Relaxed crystal structures

Sr2Pd5As3 (Ibam), relaxed in r2SCAN:
{"group": "Ibam", "cell": {"a": 9.996, "b": 12.527, "c": 6.389}, "sites": [["Sr", "8j", 0.2449, 0.3728, 0], ["Pd", "4a", 0, 0, 0.25], ["Pd", "8g", 0, 0.2262, 0.25], ["Pd", "8j", 0.1191, 0.6179, 0], ["As", "4b", 0.5, 0, 0.25], ["As", "8j", 0.1339, 0.1222, 0]]}

SrGa2As2 (P63/mmc), relaxed in r2SCAN:
{"group": "P6_3/mmc", "cell": {"a": 4.048, "c": 17.196}, "sites": [["Sr", "2a", 0, 0, 0], ["Ga", "4f", "1/3", "2/3", 0.1788], ["As", "4f", "1/3", "2/3", 0.6211]]}
